Relaxed crystal structures

Zr3Pb2C2 (R-3m), relaxed in r2SCAN+rVV10:
{"group": "R-3m", "cell": {"a": 3.401, "c": 38.47}, "sites": [["Zr", "3a", 0, 0, 0], ["Zr", "6c", 0, 0, 0.3994], ["C", "6c", 0, 0, 0.297], ["Pb", "6c", 0, 0, 0.1314]]}

Na2Zr3O2N2 (P-3m1), relaxed in r2SCAN+rVV10:
{"group": "P-3m1", "cell": {"a": 3.234, "c": 13.992}, "sites": [["Zr", "1a", 0, 0, 0], ["N", "2d", "1/3", "2/3", 0.0982], ["Zr", "2d", "2/3", "1/3", 0.1844], ["O", "2c", 0, 0, 0.2733], ["Na", "2d", "1/3", "2/3", 0.3857]]}

Cs4Zr12C9O6 (P-3), relaxed in r2SCAN+rVV10:
{"group": "P-3", "cell": {"a": 5.701, "c": 28.438}, "sites": [["C", "1a", 0, 0, 0], ["C", "2d", "1/3", "2/3", 0], ["Zr", "6g", 0.3337, 0, 0.0474], ["C", "6g", 0.6656, 0, 0.0972], ["Zr", "2c", 0, 0, 0.1412], ["Zr", "2d", "1/3", "2/3", 0.1447], ["Zr", "2d", "2/3", "1/3", 0.1447], ["O", "6g", 0.3303, 0, 0.1812], ["Cs", "2c", 0, 0, 0.263], ["Cs", "2d", "1/3", "2/3", 0.425]]}

Cs4Zr15C12O6 (P-3), relaxed in r2SCAN+rVV10:
{"group": "P-3", "cell": {"a": 5.716, "c": 31.103}, "sites": [["Zr", "1a", 0, 0, 0], ["Zr", "2d", "1/3", "2/3", 0], ["C", "6g", 0.3333, 0, 0.0442], ["Zr", "6g", 0.6672, 0, 0.0868], ["C", "2c", 0, 0, 0.1325], ["C", "2d", "1/3", "2/3", 0.1327], ["C", "2d", "2/3", "1/3", 0.1327], ["Zr", "6g", 0.3351, 0, 0.1748], ["O", "6g", 0.6708, 0, 0.2091], ["Cs", "2c", 0, 0, 0.2825], ["Cs", "2d", "1/3", "2/3", 0.4314]]}

Cs4Zr15C12S6 (P-3), relaxed in r2SCAN+rVV10:
{"group": "P-3", "cell": {"a": 5.874, "c": 32.251}, "sites": [["Zr", "1a", 0, 0, 0], ["Zr", "2d", "1/3", "2/3", 0], ["C", "6g", 0.3333, 0, 0.042], ["Zr", "6g", 0.6664, 0, 0.0824], ["C", "2c", 0, 0, 0.1263], ["C", "2d", "1/3", "2/3", 0.1262], ["C", "2d", "2/3", "1/3", 0.1262], ["Zr", "6g", 0.3325, 0, 0.1651], ["S", "6g", 0.6616, 0, 0.2162], ["Cs", "2c", 0, 0, 0.2935], ["Cs", "2d", "1/3", "2/3", 0.4355]]}

Cs2Zr5N6 (P-3), relaxed in r2SCAN+rVV10:
{"group": "P-3", "cell": {"a": 5.646, "c": 40.586}, "sites": [["Zr", "1a", 0, 0, 0], ["Zr", "2d", "1/3", "2/3", 0], ["N", "6g", 0.3333, 0, 0.0331], ["Zr", "6g", 0.667, 0, 0.0645], ["N", "2c", 0, 0, 0.096], ["N", "2d", "1/3", "2/3", 0.0963], ["N", "2d", "2/3", "1/3", 0.0963], ["Zr", "6g", 0.3357, 0, 0.1342], ["N", "6g", 0.6704, 0, 0.1558], ["Cs", "2c", 0, 0, 0.2161], ["Cs", "2d", "1/3", "2/3", 0.3355], ["Cs", "2d", "2/3", "1/3", 0.4446]]}

Cs4Zr9N12 (P-1), relaxed in r2SCAN+rVV10:
{"group": "P-1", "cell": {"a": 5.666, "b": 5.665, "c": 25.976, "alpha": 88, "beta": 94.14, "gamma": 120}, "sites": [["Zr", "1a", 0, 0, 0], ["Zr", "2i", 0.3338, 0.6675, 0], ["N", "2i", 0.3496, 0.0004, 0.0485], ["N", "2i", 0.0163, 0.3337, 0.049], ["N", "2i", 0.6831, 0.6671, 0.049], ["Zr", "2i", 0.7056, 0.0006, 0.1086], ["Zr", "2i", 0.0338, 0.6647, 0.1086], ["Zr", "2i", 0.3697, 0.3365, 0.1086], ["N", "2i", 0.0515, 0.0009, 0.1422], ["N", "2i", 0.3809, 0.6714, 0.1422], ["N", "2i", 0.7104, 0.3305, 0.1422], ["Cs", "2i", 0.4124, 0.0014, 0.2366], ["Cs", "2i", 0.807, 0.6675, 0.4164]]}

CsZr9N12 (C2/m), relaxed in r2SCAN+rVV10:
{"group": "C2/m", "cell": {"a": 5.686, "b": 9.848, "c": 12.846, "beta": 98.49}, "sites": [["Cs", "2a", 0, 0, 0], ["Zr", "2d", 0, 0.5, 0.5], ["Zr", "4h", 0, 0.1664, 0.5], ["Zr", "4i", 0.2428, 0, 0.7227], ["Zr", "8j", 0.24, 0.3324, 0.7226], ["N", "4i", 0.1342, 0, 0.4034], ["N", "4i", 0.4018, 0, 0.213], ["N", "8j", 0.0944, 0.1655, 0.787], ["N", "8j", 0.1343, 0.3335, 0.4021]]}

Cs4Zr9N12 (P-3), relaxed in r2SCAN+rVV10:
{"group": "P-3", "cell": {"a": 5.919, "c": 25.887}, "sites": [["Zr", "1a", 0, 0, 0], ["Zr", "2d", "1/3", "2/3", 0], ["N", "6g", 0.333, 0, 0.0417], ["Zr", "6g", 0.3371, 0, 0.1205], ["N", "6g", 0.6724, 0, 0.1456], ["Cs", "2c", 0, 0, 0.2488], ["Cs", "2d", "1/3", "2/3", 0.4191]]}

Cs4Zr9N12 (P-3m1), relaxed in r2SCAN+rVV10:
{"group": "P-3m1", "cell": {"a": 9.814, "c": 22.452}, "sites": [["Zr", "1a", 0, 0, 0], ["Zr", "2d", "1/3", "2/3", 0.0001], ["Zr", "6g", 0.334, 0, 0], ["N", "6i", 0.1115, 0.8885, 0.0568], ["N", "6i", 0.4447, 0.5553, 0.0567], ["N", "6i", 0.7772, 0.2228, 0.0567], ["Zr", "6i", 0.2214, 0.7786, 0.1253], ["Zr", "6i", 0.5557, 0.4443, 0.126], ["Zr", "6i", 0.8898, 0.1102, 0.1233], ["N", "2c", 0, 0, 0.1634], ["N", "2d", "1/3", "2/3", 0.1625], ["N", "2d", "2/3", "1/3", 0.1676], ["N", "12j", 0.3331, 0.0011, 0.1644], ["Cs", "2d", "1/3", "2/3", 0.286], ["Cs", "6i", 0.822, 0.178, 0.276], ["Cs", "1b", 0, 0, 0.5], ["Cs", "3f", 0.5, 0, 0.5]]}
